Relaxed structures from a DFT study of these cases:
- the reaction Ga(hfac)2* + F* + Hhfac(g) → Ga(hfac)3* + HF(g) at the added Ga atom (originally bonded to 6 F) on GaF3(01-12) with one added GaF3 unit
- the reaction Ga(hfac)3* → Ga(hfac)3(g) at the added Ga atom (originally bonded to 6 F) on GaF3(01-12) with one added GaF3 unit
- the reaction Ga* + 3 F* → GaF3(g) at the added Ga atom (originally bonded to 6 F) on GaF3(01-12) with one added GaF3 unit
- the reaction Ga* + 3 F* + 3 Hhfac(g) → Ga(hfac)3(g) + 3 HF(g) at the added Ga atom (originally bonded to 6 F) on GaF3(01-12) with one added GaF3 unit
- the etch reaction GaF3(s) + 3 Hhfac(g) → Ga(hfac)3(g) + 3 HF(g) of bulk GaF3 (R-3c)
- the added Ga atom (originally bonded to 6 F) carrying 2 hfac (the surface has 2 F fewer) on GaF3(01-12) with one added GaF3 unit
- the added Ga atom (originally bonded to 6 F) carrying 3 hfac (the surface has 3 F fewer) on GaF3(01-12) with one added GaF3 unit

They can include metastable forms and reference structures, such as a clean host or a free molecule. Learned potentials proposed many of the starting structures, and made any amorphous part.

A slab (C15F162Ga49H3O6), relaxed in r2SCAN+rVV10 with the first 56 atoms held:
235
Lattice="14.2072 0 0 0.9766 14.1736 0 0 0 32.5" pbc="T T F"
F 6.819 0.623 6
F 13.922 0.623 6
F 3.511 4.167 6.001
F 10.614 4.166 6
F 7.306 7.71 6
F 14.411 7.71 6.001
F 3.999 11.253 6.001
F 11.103 11.253 6
F 2.131 0.551 7.268
F 9.235 0.551 7.268
F 4.355 1.89 7.332
F 11.459 1.89 7.331
F 5.927 4.095 7.269
F 13.031 4.095 7.268
F 1.047 5.433 7.332
F 8.151 5.433 7.331
F 2.62 7.638 7.269
F 9.723 7.638 7.268
F 4.843 8.977 7.332
F 11.947 8.977 7.331
F 6.415 11.182 7.269
F 13.519 11.181 7.269
F 1.536 12.52 7.332
F 8.639 12.52 7.331
Ga 0.254 0.226 7.605
Ga 7.357 0.226 7.605
Ga 4.05 3.77 7.606
Ga 11.153 3.77 7.605
Ga 0.742 7.313 7.606
Ga 7.846 7.313 7.605
Ga 4.538 10.857 7.606
Ga 11.642 10.857 7.605
Ga 3.792 0.278 8.02
Ga 10.896 0.278 8.02
Ga 0.484 3.821 8.02
Ga 7.588 3.821 8.02
Ga 4.28 7.365 8.02
Ga 11.384 7.365 8.02
Ga 0.973 10.908 8.02
Ga 8.076 10.908 8.02
F 7.137 2.047 8.249
F 14.241 2.047 8.249
F 2.252 3.317 8.225
F 9.355 3.317 8.225
F 3.829 5.591 8.25
F 10.933 5.591 8.249
F 6.048 6.86 8.226
F 13.151 6.86 8.225
F 7.626 9.134 8.249
F 14.729 9.134 8.25
F 2.74 10.403 8.226
F 9.844 10.403 8.225
F 4.318 12.678 8.249
F 11.421 12.678 8.249
F 6.536 13.947 8.225
F 13.639 13.947 8.225
F 4.573 3.44 9.461
F 11.675 3.44 9.464
F 1.251 6.996 9.476
F 8.373 6.982 9.457
F 12.159 10.546 9.479
F 5.028 10.571 9.51
F 1.752 14.078 9.467
F 8.864 14.078 9.461
F 3.408 0.871 9.71
F 10.522 0.876 9.712
F 7.213 4.422 9.71
F 14.312 4.418 9.71
F 3.906 7.957 9.71
F 11.017 7.969 9.708
F 7.712 11.527 9.701
F 14.809 11.531 9.7
F 5.768 0.89 10.839
F 6.258 7.963 10.846
F 8.622 9.326 10.848
F 12.87 0.889 10.86
F 1.009 2.244 10.876
F 8.118 2.245 10.869
F 2.458 4.428 10.852
F 9.566 4.423 10.86
F 4.816 5.778 10.861
F 11.912 5.781 10.867
F 13.365 7.975 10.882
F 1.503 9.328 10.868
F 2.965 11.538 10.916
F 10.069 11.53 10.873
F 5.292 12.866 10.937
F 12.403 12.873 10.897
Ga 0.467 0.468 11.217
Ga 7.569 0.468 11.207
Ga 4.264 4.012 11.209
Ga 11.37 4.007 11.212
Ga 0.964 7.554 11.243
Ga 8.062 7.557 11.202
Ga 4.759 11.09 11.326
Ga 11.862 11.093 11.25
Ga 1.21 11.109 11.445
Ga 4.024 0.475 11.468
Ga 11.128 0.471 11.479
Ga 0.718 4.019 11.477
Ga 7.82 4.017 11.477
Ga 4.517 7.549 11.478
Ga 11.618 7.556 11.473
Ga 8.316 11.103 11.455
F 2.211 0.069 11.844
F 9.32 0.063 11.836
F 3.727 2.306 11.826
F 10.84 2.299 11.845
F 6.012 3.596 11.829
F 13.115 3.594 11.832
F 0.415 5.838 11.839
F 7.534 5.844 11.834
F 2.71 7.115 11.821
F 9.809 7.132 11.814
F 4.205 9.36 11.847
F 11.321 9.379 11.844
F 6.531 10.644 11.81
F 13.62 10.676 11.821
F 0.906 12.938 11.839
F 8.019 12.937 11.83
F 0.083 1.112 12.99
F 7.206 1.123 12.973
F 3.889 4.649 12.977
F 10.998 4.634 12.986
F 0.621 8.168 13.024
F 7.683 8.185 12.965
F 11.553 11.707 13.039
F 4.48 11.628 13.134
F 11.679 0.143 13.241
F 4.594 0.176 13.21
F 1.254 3.668 13.234
F 8.358 3.676 13.236
F 5.051 7.175 13.229
F 12.155 7.179 13.223
F 1.751 10.767 13.188
F 8.88 10.764 13.189
F 1.532 5.984 14.439
F 2.97 8.147 14.447
F 10.059 8.099 14.406
F 5.312 9.473 14.432
F 12.433 9.492 14.426
F 6.797 11.687 14.408
F 9.169 13.09 14.444
F 2.474 1.069 14.456
F 9.592 1.054 14.465
F 11.969 2.432 14.517
F 4.868 2.461 14.45
F 6.276 4.584 14.46
F 13.377 4.564 14.466
F 8.653 5.98 14.482
F 13.878 11.698 14.496
F 2.018 13.095 14.482
Ga 0.679 0.734 14.671
Ga 7.786 0.705 14.652
Ga 11.573 4.233 14.672
Ga 4.472 4.255 14.663
Ga 8.259 7.784 14.652
Ga 1.179 7.79 14.75
Ga 12.073 11.279 14.767
Ga 4.297 0.693 15.042
Ga 1.468 11.319 14.99
Ga 5.032 11.267 14.955
Ga 8.547 11.327 15.022
Ga 11.383 0.669 15.082
Ga 0.981 4.247 15.086
Ga 8.075 4.224 15.092
Ga 11.856 7.748 15.057
Ga 4.77 7.775 15.084
F 10.366 10.847 15.315
F 4.757 13.078 15.348
F 6.155 0.237 15.358
F 13.252 0.258 15.404
F 0.516 2.398 15.441
F 7.619 2.371 15.431
F 2.833 3.794 15.372
F 9.93 3.773 15.372
F 4.302 5.92 15.43
F 11.409 5.897 15.431
F 6.631 7.328 15.376
F 13.705 7.347 15.384
F 0.906 9.541 15.356
F 8.098 9.479 15.353
F 3.229 10.865 15.367
F 11.886 13.009 15.429
F 11.041 1.165 16.728
F 4.02 1.258 16.673
F 0.647 4.8 16.709
F 7.731 4.763 16.713
F 1.943 7.422 16.731
F 11.423 8.246 16.672
O 5.613 10.774 16.723
F 8.286 11.907 16.669
F 1.124 11.995 16.674
F 4.447 8.224 16.753
F 12.542 10.707 16.784
C 6.058 11.298 17.772
O 3.443 12.561 17.766
F 7.558 9.426 17.914
O 2.091 9.876 17.864
F 10.97 11.744 17.939
F 13.734 1.889 18.021
C 1.896 7.528 18.116
C 12.084 11.068 18.101
C 5.724 12.524 18.369
C 4.46 13.07 18.352
F 0.62 7.397 18.453
Ga 1.872 11.734 18.492
H 12.251 13.753 18.495
F 2.592 6.517 18.585
C 2.395 8.903 18.6
C 6.959 10.371 18.62
F 2.384 0.989 18.69
F 11.859 9.948 18.728
C 13.26 11.86 18.654
C 13.174 13.238 18.712
O 14.258 11.124 18.919
H 6.448 12.951 19.047
C 14.33 13.964 19.002
O 1.282 13.487 19.122
C 3.265 0.153 19.229
C 13.286 1.319 19.151
F 7.876 11.046 19.315
F 4.409 0.812 19.435
F 12.042 1.742 19.377
F 6.14 9.758 19.51
C 2.992 8.948 19.856
O 2.749 11.302 20.148
F 14.06 1.719 20.158
H 3.313 8.036 20.334
F 3.774 13.95 20.435
C 3.148 10.158 20.517
C 3.833 10.19 21.891
F 4.795 11.115 21.898
F 4.375 9.012 22.211
F 2.936 10.51 22.833

A slab (C15F162Ga49H3O6), relaxed in r2SCAN+rVV10 with the first 56 atoms held:
235
Lattice="14.2072 0 0 0.9766 14.1736 0 0 0 32.5" pbc="T T F"
F 6.819 0.623 6
F 13.922 0.623 6
F 3.511 4.167 6.001
F 10.614 4.166 6
F 7.306 7.71 6
F 14.411 7.71 6.001
F 3.999 11.253 6.001
F 11.103 11.253 6
F 2.131 0.551 7.268
F 9.235 0.551 7.268
F 4.355 1.89 7.332
F 11.459 1.89 7.331
F 5.927 4.095 7.269
F 13.031 4.095 7.268
F 1.047 5.433 7.332
F 8.151 5.433 7.331
F 2.62 7.638 7.269
F 9.723 7.638 7.268
F 4.843 8.977 7.332
F 11.947 8.977 7.331
F 6.415 11.182 7.269
F 13.519 11.181 7.269
F 1.536 12.52 7.332
F 8.639 12.52 7.331
Ga 0.254 0.226 7.605
Ga 7.357 0.226 7.605
Ga 4.05 3.77 7.606
Ga 11.153 3.77 7.605
Ga 0.742 7.313 7.606
Ga 7.846 7.313 7.605
Ga 4.538 10.857 7.606
Ga 11.642 10.857 7.605
Ga 3.792 0.278 8.02
Ga 10.896 0.278 8.02
Ga 0.484 3.821 8.02
Ga 7.588 3.821 8.02
Ga 4.28 7.365 8.02
Ga 11.384 7.365 8.02
Ga 0.973 10.908 8.02
Ga 8.076 10.908 8.02
F 7.137 2.047 8.249
F 14.241 2.047 8.249
F 2.252 3.317 8.225
F 9.355 3.317 8.225
F 3.829 5.591 8.25
F 10.933 5.591 8.249
F 6.048 6.86 8.226
F 13.151 6.86 8.225
F 7.626 9.134 8.249
F 14.729 9.134 8.25
F 2.74 10.403 8.226
F 9.844 10.403 8.225
F 4.318 12.678 8.249
F 11.421 12.678 8.249
F 6.536 13.947 8.225
F 13.639 13.947 8.225
F 4.573 3.44 9.461
F 11.675 3.44 9.463
F 1.25 6.997 9.476
F 8.373 6.982 9.457
F 12.159 10.546 9.48
F 5.028 10.57 9.509
F 1.752 14.078 9.466
F 8.864 14.078 9.461
F 3.408 0.871 9.709
F 10.522 0.876 9.712
F 7.213 4.421 9.709
F 14.312 4.418 9.709
F 3.907 7.956 9.71
F 11.017 7.969 9.708
F 7.713 11.526 9.702
F 14.809 11.53 9.7
F 5.768 0.889 10.839
F 6.258 7.962 10.846
F 8.622 9.325 10.849
F 12.87 0.889 10.859
F 1.009 2.243 10.874
F 8.118 2.244 10.869
F 2.458 4.428 10.851
F 9.565 4.422 10.859
F 4.817 5.777 10.862
F 11.912 5.78 10.866
F 13.366 7.975 10.884
F 1.503 9.327 10.868
F 2.965 11.537 10.914
F 10.069 11.53 10.874
F 5.292 12.866 10.936
F 12.403 12.872 10.897
Ga 0.467 0.468 11.216
Ga 7.569 0.467 11.208
Ga 4.264 4.011 11.209
Ga 11.37 4.007 11.212
Ga 0.964 7.554 11.245
Ga 8.062 7.557 11.202
Ga 4.759 11.089 11.324
Ga 11.862 11.093 11.251
Ga 1.21 11.108 11.445
Ga 4.023 0.475 11.468
Ga 11.128 0.471 11.479
Ga 0.718 4.019 11.477
Ga 7.82 4.016 11.477
Ga 4.518 7.549 11.48
Ga 11.618 7.555 11.473
Ga 8.316 11.103 11.457
F 2.21 0.069 11.843
F 9.32 0.063 11.836
F 3.727 2.306 11.826
F 10.84 2.299 11.846
F 6.012 3.596 11.83
F 13.115 3.593 11.83
F 0.415 5.838 11.839
F 7.535 5.843 11.835
F 2.71 7.114 11.821
F 9.809 7.131 11.814
F 4.205 9.36 11.846
F 11.321 9.378 11.844
F 6.531 10.644 11.811
F 13.619 10.676 11.821
F 0.905 12.937 11.838
F 8.02 12.936 11.831
F 0.082 1.113 12.989
F 7.206 1.12 12.974
F 3.888 4.648 12.977
F 10.997 4.634 12.985
F 0.625 8.167 13.027
F 7.684 8.185 12.965
F 11.552 11.707 13.04
F 4.479 11.629 13.131
F 11.679 0.142 13.241
F 4.594 0.177 13.21
F 1.255 3.667 13.233
F 8.357 3.675 13.237
F 5.05 7.175 13.23
F 12.154 7.178 13.223
F 1.749 10.765 13.188
F 8.879 10.764 13.192
F 1.534 5.982 14.439
F 10.059 8.099 14.408
F 5.311 9.473 14.429
F 12.432 9.492 14.426
F 6.797 11.687 14.411
F 2.473 1.07 14.455
F 9.591 1.052 14.465
F 11.969 2.432 14.517
F 4.866 2.462 14.453
F 6.276 4.582 14.461
F 13.375 4.564 14.459
F 8.654 5.978 14.481
F 2.971 8.147 14.451
F 13.877 11.697 14.495
F 2.016 13.096 14.476
F 9.168 13.088 14.456
Ga 0.677 0.734 14.669
Ga 7.785 0.704 14.654
Ga 11.572 4.233 14.671
Ga 4.47 4.255 14.663
Ga 8.259 7.782 14.652
Ga 1.182 7.789 14.755
Ga 12.072 11.278 14.768
Ga 4.295 0.694 15.043
Ga 1.467 11.32 14.989
Ga 5.03 11.268 14.95
Ga 8.546 11.324 15.029
Ga 11.382 0.668 15.082
Ga 0.979 4.247 15.083
Ga 8.074 4.223 15.092
Ga 11.856 7.747 15.057
Ga 4.771 7.776 15.088
F 10.367 10.846 15.319
F 4.755 13.079 15.344
F 6.153 0.237 15.359
F 13.251 0.258 15.403
F 0.514 2.398 15.44
F 7.619 2.369 15.432
F 2.83 3.795 15.373
F 9.93 3.772 15.371
F 4.302 5.919 15.43
F 11.409 5.896 15.431
F 6.632 7.325 15.375
F 13.704 7.344 15.378
F 0.904 9.542 15.359
F 8.097 9.475 15.357
F 3.228 10.867 15.363
F 11.886 13.008 15.43
F 11.04 1.164 16.729
F 4.017 1.256 16.674
F 0.635 4.803 16.703
F 7.732 4.761 16.713
F 1.942 7.424 16.734
F 11.428 8.245 16.674
O 5.602 10.775 16.719
F 8.283 11.892 16.68
F 1.128 12.007 16.67
F 4.451 8.222 16.755
F 12.549 10.706 16.786
C 6.047 11.289 17.77
O 3.448 12.577 17.764
F 7.526 9.401 17.916
O 2.107 9.896 17.854
F 10.977 11.737 17.947
F 13.734 1.896 18.026
C 1.716 7.574 18.1
C 12.095 11.065 18.104
F 14.607 7.566 18.261
C 5.728 12.52 18.368
C 4.47 13.076 18.354
Ga 1.883 11.751 18.486
H 12.253 13.751 18.5
C 2.272 8.912 18.621
C 6.92 10.34 18.623
F 2.401 0.996 18.709
F 2.249 6.52 18.676
F 11.877 9.943 18.732
C 13.269 11.862 18.655
C 13.178 13.239 18.715
O 14.27 11.129 18.918
H 6.457 12.937 19.048
C 14.332 13.97 19.003
O 1.286 13.498 19.119
C 3.281 0.153 19.238
C 13.283 1.324 19.154
F 7.828 10.995 19.349
F 4.428 0.808 19.444
F 12.038 1.744 19.376
F 6.073 9.725 19.483
C 2.767 8.928 19.921
F 14.053 1.725 20.164
O 2.741 11.301 20.151
H 2.956 8.002 20.437
F 3.794 13.943 20.444
C 2.996 10.134 20.571
C 3.596 10.136 21.984
F 4.716 10.863 21.997
F 3.888 8.903 22.41
F 2.729 10.683 22.844

A slab (C15F162Ga49H3O6), relaxed in r2SCAN+rVV10 with the first 56 atoms held:
235
Lattice="14.2072 0 0 0.9766 14.1736 0 0 0 32.5" pbc="T T F"
F 6.819 0.623 6
F 13.922 0.623 6
F 3.511 4.167 6.001
F 10.614 4.166 6
F 7.306 7.71 6
F 14.411 7.71 6.001
F 3.999 11.253 6.001
F 11.103 11.253 6
F 2.131 0.551 7.268
F 9.235 0.551 7.268
F 4.355 1.89 7.332
F 11.459 1.89 7.331
F 5.927 4.095 7.269
F 13.031 4.095 7.268
F 1.047 5.433 7.332
F 8.151 5.433 7.331
F 2.62 7.638 7.269
F 9.723 7.638 7.268
F 4.843 8.977 7.332
F 11.947 8.977 7.331
F 6.415 11.182 7.269
F 13.519 11.181 7.269
F 1.536 12.52 7.332
F 8.639 12.52 7.331
Ga 0.254 0.226 7.605
Ga 7.357 0.226 7.605
Ga 4.05 3.77 7.606
Ga 11.153 3.77 7.605
Ga 0.742 7.313 7.606
Ga 7.846 7.313 7.605
Ga 4.538 10.857 7.606
Ga 11.642 10.857 7.605
Ga 3.792 0.278 8.02
Ga 10.896 0.278 8.02
Ga 0.484 3.821 8.02
Ga 7.588 3.821 8.02
Ga 4.28 7.365 8.02
Ga 11.384 7.365 8.02
Ga 0.973 10.908 8.02
Ga 8.076 10.908 8.02
F 7.137 2.047 8.249
F 14.241 2.047 8.249
F 2.252 3.317 8.225
F 9.355 3.317 8.225
F 3.829 5.591 8.25
F 10.933 5.591 8.249
F 6.048 6.86 8.226
F 13.151 6.86 8.225
F 7.626 9.134 8.249
F 14.729 9.134 8.25
F 2.74 10.403 8.226
F 9.844 10.403 8.225
F 4.318 12.678 8.249
F 11.421 12.678 8.249
F 6.536 13.947 8.225
F 13.639 13.947 8.225
F 4.569 3.448 9.465
F 11.678 3.443 9.46
F 1.266 6.987 9.466
F 8.366 6.987 9.462
F 5.066 10.527 9.457
F 12.139 10.563 9.507
F 1.754 14.074 9.464
F 8.847 14.089 9.474
F 3.411 0.889 9.704
F 10.527 0.87 9.712
F 7.207 4.42 9.709
F 14.318 4.418 9.713
F 3.903 7.965 9.71
F 11.009 7.969 9.705
F 7.721 11.511 9.711
F 14.815 11.51 9.712
F 9.561 4.432 10.847
F 2.955 11.512 10.844
F 5.766 0.897 10.86
F 12.877 0.883 10.852
F 1.009 2.239 10.889
F 8.112 2.244 10.885
F 2.455 4.428 10.862
F 4.805 5.786 10.874
F 11.916 5.78 10.854
F 6.255 7.971 10.858
F 13.369 7.966 10.858
F 1.525 9.32 10.876
F 8.607 9.326 10.863
F 10.074 11.525 10.939
F 5.294 12.876 10.859
F 12.413 12.862 10.929
Ga 0.465 0.459 11.216
Ga 7.569 0.466 11.24
Ga 4.261 4.011 11.215
Ga 11.363 4.009 11.208
Ga 0.962 7.552 11.218
Ga 8.064 7.554 11.214
Ga 4.759 11.097 11.202
Ga 11.874 11.09 11.312
Ga 4.024 0.478 11.463
Ga 11.127 0.471 11.48
Ga 0.714 4.014 11.483
Ga 7.818 4.017 11.475
Ga 4.515 7.56 11.476
Ga 11.619 7.551 11.462
Ga 1.22 11.095 11.476
Ga 8.316 11.101 11.48
F 2.215 0.049 11.819
F 9.321 0.046 11.825
F 3.724 2.306 11.836
F 10.831 2.306 11.826
F 6.006 3.602 11.831
F 13.112 3.6 11.831
F 0.429 5.844 11.845
F 7.523 5.846 11.832
F 2.709 7.136 11.836
F 9.811 7.125 11.817
F 4.223 9.387 11.838
F 13.645 10.642 11.831
F 6.498 10.676 11.811
F 7.994 12.928 11.827
F 11.325 9.359 11.853
F 0.932 12.923 11.857
F 0.096 1.078 13
F 7.206 1.093 13.007
F 3.881 4.649 12.986
F 10.995 4.652 12.976
F 0.605 8.189 12.997
F 7.689 8.179 12.983
F 4.376 11.728 12.966
F 11.626 11.644 13.116
F 4.552 0.145 13.215
F 11.708 0.189 13.22
F 1.242 3.667 13.244
F 8.363 3.701 13.229
F 5.04 7.213 13.238
F 12.177 7.17 13.207
F 8.826 10.722 13.22
F 1.771 10.774 13.239
F 2.446 1.024 14.42
F 9.57 1.096 14.378
F 6.259 4.586 14.444
F 10.075 8.116 14.414
F 12.47 9.483 14.436
F 6.76 11.653 14.405
F 9.088 13.057 14.388
F 4.83 2.445 14.496
F 11.972 2.463 14.475
F 13.375 4.58 14.462
F 1.556 5.973 14.471
F 8.666 5.99 14.487
F 2.965 8.109 14.501
F 5.347 9.513 14.483
F 13.953 11.685 14.543
Ga 4.977 11.314 14.641
Ga 0.648 0.714 14.696
Ga 7.785 0.684 14.719
Ga 4.46 4.243 14.67
Ga 11.564 4.252 14.665
Ga 1.164 7.764 14.685
Ga 8.277 7.791 14.674
F 2.03 13.069 14.69
Ga 12.121 11.282 14.921
Ga 11.882 7.769 15.025
Ga 4.253 0.676 15.067
Ga 11.336 0.715 15.062
Ga 0.963 4.227 15.101
Ga 8.064 4.231 15.084
Ga 4.786 7.743 15.097
Ga 1.473 11.257 15.109
Ga 8.56 11.315 15.067
F 6.086 0.257 15.347
F 3.32 10.844 15.329
F 10.351 10.845 15.336
F 11.826 13.096 15.312
F 13.217 0.277 15.414
F 7.569 2.406 15.391
F 2.816 3.789 15.378
F 9.926 3.793 15.373
F 4.299 5.904 15.445
F 11.414 5.922 15.418
F 6.634 7.304 15.356
F 13.733 7.317 15.384
F 8.083 9.452 15.427
F 4.776 12.996 15.35
F 0.516 2.382 15.465
F 0.998 9.444 15.456
F 8.462 0.169 16.635
F 3.835 1.164 16.692
F 11.02 1.29 16.689
F 0.617 4.8 16.712
F 7.717 4.78 16.703
F 4.475 8.269 16.724
F 11.492 8.25 16.662
F 12.587 11.005 16.7
F 8.125 11.854 16.673
O 1.212 11.698 16.91
F 4.241 11.986 17.667
C 1.868 12.116 17.921
C 8.277 0.334 18.006
F 3.143 10.14 17.957
O 10.798 12.72 17.968
F 9.083 8.409 18.076
F 13.585 1.858 18.17
F 1.202 8.165 18.217
O 13.36 13.215 18.203
F 7.02 0.039 18.274
F 8.492 1.608 18.275
C 3.191 11.418 18.294
Ga 12.27 11.573 18.52
O 10.932 10.188 18.747
C 1.471 13.165 18.723
C 10.254 13.574 18.707
C 14.4 13.739 18.654
F 10.25 6.791 18.924
C 9.937 8.082 19.047
C 11.181 8.988 19.031
O 13.726 10.416 19.014
C 13.275 1.015 19.166
C 13.584 9.179 19.283
C 0.71 8.439 19.443
C 12.42 8.439 19.362
H 2.18 13.567 19.432
F 12.032 1.268 19.566
H 12.486 7.384 19.573
F 3.42 11.511 19.607
F 0.577 7.284 20.097
F 1.601 9.19 20.091
C 10.43 13.788 20.072
F 14.105 1.259 20.189
F 9.307 8.247 20.225
O 12.126 12.146 20.383
H 8.895 0.399 20.559
C 11.358 13.062 20.801
C 11.574 13.387 22.285
F 12.803 13.897 22.45
F 9.712 0.104 22.745
F 11.477 12.279 23.022

A slab (C15F162Ga49H3O6), relaxed in r2SCAN+rVV10 with the first 56 atoms held:
235
Lattice="14.2072 0 0 0.9766 14.1736 0 0 0 32.5" pbc="T T F"
F 6.819 0.623 6
F 13.922 0.623 6
F 3.511 4.167 6.001
F 10.614 4.166 6
F 7.306 7.71 6
F 14.411 7.71 6.001
F 3.999 11.253 6.001
F 11.103 11.253 6
F 2.131 0.551 7.268
F 9.235 0.551 7.268
F 4.355 1.89 7.332
F 11.459 1.89 7.331
F 5.927 4.095 7.269
F 13.031 4.095 7.268
F 1.047 5.433 7.332
F 8.151 5.433 7.331
F 2.62 7.638 7.269
F 9.723 7.638 7.268
F 4.843 8.977 7.332
F 11.947 8.977 7.331
F 6.415 11.182 7.269
F 13.519 11.181 7.269
F 1.536 12.52 7.332
F 8.639 12.52 7.331
Ga 0.254 0.226 7.605
Ga 7.357 0.226 7.605
Ga 4.05 3.77 7.606
Ga 11.153 3.77 7.605
Ga 0.742 7.313 7.606
Ga 7.846 7.313 7.605
Ga 4.538 10.857 7.606
Ga 11.642 10.857 7.605
Ga 3.792 0.278 8.02
Ga 10.896 0.278 8.02
Ga 0.484 3.821 8.02
Ga 7.588 3.821 8.02
Ga 4.28 7.365 8.02
Ga 11.384 7.365 8.02
Ga 0.973 10.908 8.02
Ga 8.076 10.908 8.02
F 7.137 2.047 8.249
F 14.241 2.047 8.249
F 2.252 3.317 8.225
F 9.355 3.317 8.225
F 3.829 5.591 8.25
F 10.933 5.591 8.249
F 6.048 6.86 8.226
F 13.151 6.86 8.225
F 7.626 9.134 8.249
F 14.729 9.134 8.25
F 2.74 10.403 8.226
F 9.844 10.403 8.225
F 4.318 12.678 8.249
F 11.421 12.678 8.249
F 6.536 13.947 8.225
F 13.639 13.947 8.225
F 4.578 3.442 9.457
F 11.656 3.469 9.492
F 1.249 7 9.481
F 8.371 6.991 9.464
F 5.048 10.543 9.482
F 12.162 10.527 9.461
F 1.742 14.088 9.481
F 8.861 14.073 9.46
F 3.419 0.877 9.707
F 10.528 0.886 9.705
F 7.226 4.43 9.709
F 14.32 4.417 9.711
F 3.9 7.972 9.704
F 11.022 7.957 9.717
F 7.7 11.507 9.711
F 14.791 11.527 9.694
F 5.775 0.883 10.844
F 2.464 4.429 10.842
F 6.257 7.975 10.85
F 12.886 0.888 10.883
F 1.029 2.235 10.894
F 8.119 2.245 10.864
F 9.575 4.44 10.909
F 4.814 5.785 10.856
F 11.915 5.784 10.914
F 13.366 7.981 10.901
F 1.494 9.321 10.866
F 8.608 9.33 10.874
F 2.955 11.516 10.866
F 10.047 11.514 10.853
F 5.303 12.859 10.895
F 12.401 12.867 10.857
Ga 7.579 0.467 11.209
Ga 4.264 4.009 11.204
Ga 8.061 7.555 11.214
Ga 11.85 11.095 11.208
Ga 0.48 0.465 11.256
Ga 11.377 4.006 11.277
Ga 0.959 7.549 11.256
Ga 4.753 11.092 11.256
Ga 1.198 11.1 11.431
Ga 4.033 0.469 11.466
Ga 11.135 0.469 11.463
Ga 0.724 4.012 11.476
Ga 7.823 4.019 11.476
Ga 4.514 7.556 11.461
Ga 11.617 7.558 11.492
Ga 8.306 11.103 11.482
F 2.235 0.026 11.82
F 9.326 0.041 11.811
F 3.738 2.298 11.828
F 10.829 2.284 11.846
F 6.011 3.599 11.816
F 13.135 3.572 11.832
F 0.423 5.838 11.845
F 7.521 5.85 11.838
F 2.716 7.128 11.829
F 9.804 7.145 11.837
F 4.216 9.375 11.845
F 11.315 9.391 11.839
F 6.505 10.67 11.835
F 13.601 10.677 11.808
F 0.91 12.915 11.835
F 8.021 12.932 11.839
F 0.162 1.059 13.042
F 7.22 1.098 12.977
F 3.895 4.655 12.967
F 7.684 8.2 12.98
F 11.468 11.732 12.975
F 11.068 4.601 13.066
F 0.647 8.166 13.051
F 4.401 11.679 13.057
F 4.603 0.112 13.204
F 11.692 0.089 13.203
F 1.276 3.701 13.227
F 8.333 3.668 13.229
F 5.052 7.209 13.22
F 12.158 7.25 13.248
F 1.769 10.722 13.167
F 8.83 10.768 13.246
F 13.847 11.677 14.346
F 9.599 1.009 14.402
F 2.536 1.076 14.386
F 4.892 2.442 14.395
F 11.971 2.416 14.418
F 10.064 8.153 14.444
F 2.037 13.054 14.397
F 6.269 4.582 14.453
F 13.39 4.613 14.497
F 1.557 5.991 14.481
F 8.661 5.986 14.472
F 2.978 8.155 14.504
F 5.279 9.52 14.519
F 12.447 9.549 14.504
F 6.738 11.648 14.482
F 9.162 13.054 14.51
Ga 4.471 4.221 14.646
Ga 7.806 0.688 14.663
Ga 8.274 7.782 14.659
Ga 12.031 11.33 14.665
Ga 0.756 0.697 14.772
Ga 11.605 4.205 14.819
Ga 1.183 7.787 14.788
Ga 4.943 11.321 14.798
Ga 1.414 11.341 14.927
Ga 4.318 0.691 15.032
Ga 11.417 0.676 15.022
Ga 0.979 4.25 15.08
Ga 8.067 4.217 15.082
Ga 4.78 7.727 15.063
Ga 11.85 7.771 15.099
Ga 8.535 11.305 15.111
F 6.158 0.205 15.323
F 9.886 3.747 15.322
F 6.632 7.304 15.336
F 13.257 0.244 15.364
F 0.48 2.425 15.373
F 7.619 2.352 15.43
F 2.839 3.761 15.357
F 4.288 5.893 15.406
F 11.354 5.952 15.418
F 13.702 7.355 15.388
F 8.088 9.446 15.441
F 0.954 9.556 15.4
F 3.205 10.933 15.411
F 10.394 10.88 15.376
F 11.938 12.998 15.409
F 4.744 13.054 15.41
F 11.005 1.202 16.637
F 0.917 12.024 16.551
F 1.538 0.248 16.664
F 4.121 1.285 16.661
F 0.705 4.751 16.74
F 7.716 4.772 16.697
F 4.544 8.172 16.738
F 11.512 8.34 16.714
F 8.162 11.839 16.73
F 12.099 3.755 16.814
F 1.804 7.438 16.83
F 5.353 10.868 16.925
F 1.909 2.199 17.669
F 10.619 13.065 17.849
C 1.485 0.992 17.939
H 14.072 2.945 18.041
F 10.271 3.55 18.057
C 11.568 3.534 18.157
C 1.418 7.768 18.162
F 14.351 7.498 18.26
O 0.747 10.022 18.314
F 10.492 10.934 18.253
C 4.983 11.203 18.251
O 13.072 11.914 18.27
C 14.252 0.891 18.401
C 13.56 2.063 18.399
C 1.741 9.258 18.393
O 2.748 11.954 18.427
F 5.289 12.465 18.412
C 3.475 10.924 18.451
Ga 14.999 12.009 18.516
H 3.824 8.824 18.591
C 3.078 9.6 18.57
F 2.342 0.374 18.707
C 12.166 2.204 18.722
O 14.809 13.891 18.707
F 11.984 4.596 18.829
C 10.798 12.126 18.78
F 2.129 6.963 18.923
F 5.738 10.438 19.014
C 12.268 12.096 19.229
O 11.446 1.498 19.386
F 9.96 12.368 19.792
O 14.919 11.812 20.429
C 12.567 12.203 20.586
C 13.851 12.031 21.08
H 11.762 12.384 21.278
C 14.088 12.073 22.595
F 14.932 13.067 22.893
F 14.641 10.922 23
F 12.961 12.26 23.286
